Relaxed structures: Im-3m V(111) on P-3m1 MgI2(0001)

1 cell of V(111) on 1 of MgI2(0001), with [1-10] along [11-20]; the film is strained by −1.4% and −1.4% in the plane and +2.2% along its normal. The learned potential PET-MAD placed the film on the substrate, for up to three pairs of terminations. DFT then relaxed up to 6 Å on each side of the interface, with the rest of the substrate held and the rest of the film rigid, and the same atoms of each slab alone.

The interface (I6Mg3V14), relaxed in r2SCAN+rVV10:
23
Lattice="4.1553 0 0 -2.0777 3.5986 0 0 0 44.8" pbc="T T F"
I 2.075 1.196 7.066
Mg 2.073 3.593 8.719
I -0.005 2.395 10.38
I 2.078 1.2 13.9
Mg 0 0 15.566
I 0 2.399 17.231
I 2.117 1.188 20.694
Mg -2.035 3.587 22.349
I 0.047 2.387 24.022
V 0.079 2.397 26.859
V 2.163 1.197 27.617
V -1.992 3.596 28.305
V 0.087 2.397 29.298
V 2.163 1.198 30.114
V -1.989 3.596 30.998
V 0.083 2.399 31.931
V 2.151 1.206 32.752
V 0.074 0.005 33.612
V 0.075 2.403 34.495
V 2.154 1.203 35.382
V -2 3.598 36.338
V 0.08 2.397 36.941
V 2.156 1.2 37.742

The strained slab of Im-3m V(111) alone (V14), relaxed in r2SCAN+rVV10:
14
Lattice="4.1553 0 0 -2.0777 3.5986 0 0 0 24" pbc="T T F"
V 0.101 2.393 6.577
V 2.183 1.191 7.319
V -1.972 3.59 8.007
V 0.104 2.392 8.961
V 2.18 1.194 9.797
V -1.975 3.592 10.68
V 0.099 2.395 11.608
V 2.167 1.201 12.432
V 0.09 0 13.292
V 0.091 2.398 14.175
V 2.17 1.198 15.062
V -1.983 3.594 16.018
V 0.097 2.393 16.621
V 2.172 1.196 17.421
